Relaxed structures: Pm-3m KMgF3(110) on P213 ZrOS(110)

2 cells of KMgF3(110) on 1 of ZrOS(110), with [1-10] along [001]; the film is strained by +2.2% and +2.2% in the plane and −1.2% along its normal. The learned potential PET-MAD placed the film on the substrate, for up to three pairs of terminations. DFT then relaxed up to 6 Å on each side of the interface, with the rest of the substrate held and the rest of the film rigid, and the same atoms of each slab alone.

The interface (42 F, 14 K, 14 Mg, 20 O, 20 S and 20 Zr atoms), relaxed in r2SCAN+rVV10:
130
Lattice="5.708 0 0 0 8.0724 0 0 0 53.76" pbc="T T F"
S 5.125 6.307 7.126
S 0.274 2.587 7.619
O 2.346 5.165 7.897
Zr 4.727 0.52 8.145
O 3.213 1.991 8.438
Zr 3.85 4.045 8.457
Zr 1.07 5.971 9.169
O 0.639 8.054 9.167
O 5.167 4.804 9.834
Zr 1.822 1.511 9.872
S 3.314 7.425 9.923
S 2.386 4.021 10.566
S 5.21 2.026 11.174
O 2.308 1.268 11.888
Zr 4.704 4.633 11.881
S 0.479 6.715 11.883
Zr 3.876 0 12.457
O 3.394 6.054 12.648
O 0.54 4.036 13.139
Zr 1.022 2.018 13.33
O 5.168 0.764 13.902
S 3.327 3.367 13.902
Zr 1.832 5.482 13.902
S 2.381 0 14.571
S 5.235 6.054 15.252
Zr 4.686 0.572 15.921
S 0.473 2.687 15.921
O 2.314 5.291 15.921
Zr 3.876 4.036 16.493
O 3.394 2.018 16.684
O 0.54 0 17.175
Zr 1.022 6.054 17.366
Zr 1.832 1.446 17.939
O 5.168 4.8 17.939
S 3.327 7.404 17.939
S 2.381 4.036 18.607
S 5.235 2.018 19.288
O 2.314 1.254 19.957
Zr 4.686 4.609 19.957
S 0.473 6.723 19.957
Zr 3.876 0 20.529
O 3.394 6.054 20.72
O 0.54 4.036 21.211
Zr 1.024 2.029 21.378
O 5.159 0.773 21.956
S 3.329 3.377 21.978
Zr 1.845 5.474 22.019
S 2.361 0 22.663
S 5.234 6.088 23.297
S 0.492 2.682 23.917
Zr 4.655 0.561 23.955
O 2.313 5.304 24.056
Zr 3.96 4.095 24.614
O 3.462 2.03 24.738
O 0.405 0.047 25.282
Zr 0.974 6.081 25.48
Zr 1.783 1.512 25.802
O 5.263 4.791 25.925
S 3.18 7.52 26.267
S 2.47 3.889 26.685
F 0.503 2.03 27.384
F 0.54 6.699 27.534
K 4.703 4.846 28.611
K 4.665 0.69 28.834
Mg 1.718 2.852 28.916
F 1.989 0.794 28.996
Mg 1.778 6.856 28.976
F 1.617 4.866 29.209
F 3.244 2.872 30.145
F 3.348 6.783 30.109
F 0.281 2.724 30.195
F 0.394 6.997 30.329
F 4.549 0.808 31.648
Mg 4.602 2.831 31.599
F 4.659 4.842 31.63
Mg 4.63 6.855 31.629
K 1.765 0.835 31.664
K 1.767 4.843 31.714
F 0.331 2.816 33.002
F 3.171 2.845 32.993
F 3.157 6.849 32.977
F 0.31 6.871 33.049
F 1.757 0.811 34.404
K 4.611 0.811 34.404
Mg 1.757 2.829 34.404
F 1.757 4.847 34.404
K 4.611 4.847 34.404
Mg 1.757 6.865 34.404
F 0.33 2.829 35.784
F 3.184 2.829 35.784
F 0.33 6.865 35.784
F 3.184 6.865 35.784
K 1.757 0.811 37.163
F 4.611 0.811 37.163
Mg 4.611 2.829 37.163
K 1.757 4.847 37.163
F 4.611 4.847 37.163
Mg 4.611 6.865 37.163
F 0.33 2.829 38.543
F 3.184 2.829 38.543
F 0.33 6.865 38.543
F 3.184 6.865 38.543
F 1.757 0.811 39.922
K 4.611 0.811 39.922
Mg 1.757 2.829 39.922
F 1.757 4.847 39.922
K 4.611 4.847 39.922
Mg 1.757 6.865 39.922
F 0.33 2.829 41.302
F 3.184 2.829 41.302
F 0.33 6.865 41.302
F 3.184 6.865 41.302
K 1.798 0.81 42.668
F 4.6 0.811 42.698
Mg 4.622 2.829 42.703
K 1.798 4.846 42.668
F 4.6 4.847 42.698
Mg 4.622 6.866 42.703
F 0.44 2.829 43.935
F 0.44 6.865 43.935
F 3.33 2.83 44.239
F 3.33 6.866 44.239
Mg 1.71 2.829 45.371
Mg 1.71 6.866 45.371
F 1.972 0.812 45.46
F 1.972 4.849 45.46
K 4.786 0.814 45.645
K 4.786 4.85 45.645
F 0.346 2.831 46.647
F 0.346 6.867 46.647

The strained slab of Pm-3m KMgF3(110) alone (42 F, 14 K and 14 Mg atoms), relaxed in r2SCAN+rVV10:
70
Lattice="5.708 0 0 0 8.0724 0 0 0 32" pbc="T T F"
F 0.331 2.832 6.534
F 0.331 6.867 6.532
K 4.783 0.813 7.497
K 4.779 4.849 7.492
F 1.96 0.814 7.713
F 1.962 4.85 7.711
Mg 1.71 2.832 7.786
Mg 1.709 6.868 7.786
F 3.348 2.831 8.888
F 3.346 6.868 8.89
F 0.469 2.833 9.249
F 0.467 6.868 9.248
Mg 4.62 2.832 10.445
Mg 4.62 6.868 10.445
K 1.786 0.812 10.492
F 4.602 0.814 10.451
F 4.6 4.85 10.452
K 1.785 4.85 10.493
F 3.141 2.831 11.79
F 3.141 6.868 11.791
F 0.281 2.832 11.903
F 0.282 6.868 11.902
F 1.753 0.813 13.235
K 4.607 0.813 13.235
Mg 1.753 2.831 13.235
F 1.753 4.849 13.235
K 4.607 4.849 13.235
Mg 1.753 6.868 13.235
F 0.326 2.831 14.614
F 3.18 2.831 14.614
F 0.326 6.868 14.614
F 3.18 6.868 14.614
K 1.753 0.813 15.994
F 4.607 0.813 15.994
Mg 4.607 2.831 15.994
K 1.753 4.849 15.994
F 4.607 4.849 15.994
Mg 4.607 6.868 15.994
F 0.326 2.831 17.373
F 3.18 2.831 17.373
F 0.326 6.868 17.373
F 3.18 6.868 17.373
F 1.753 0.813 18.753
K 4.607 0.813 18.753
Mg 1.753 2.831 18.753
F 1.753 4.849 18.753
K 4.607 4.849 18.753
Mg 1.753 6.868 18.753
F 0.326 2.831 20.132
F 3.18 2.831 20.132
F 0.326 6.868 20.132
F 3.18 6.868 20.132
K 1.795 0.812 21.498
F 4.597 0.814 21.529
Mg 4.619 2.832 21.533
K 1.795 4.849 21.498
F 4.597 4.85 21.529
Mg 4.619 6.868 21.533
F 0.436 2.832 22.765
F 0.436 6.868 22.765
F 3.326 2.833 23.07
F 3.326 6.869 23.07
Mg 1.706 2.832 24.202
Mg 1.706 6.869 24.202
F 1.968 0.815 24.29
F 1.968 4.851 24.29
K 4.782 0.817 24.475
K 4.782 4.853 24.475
F 0.342 2.833 25.477
F 0.342 6.87 25.477
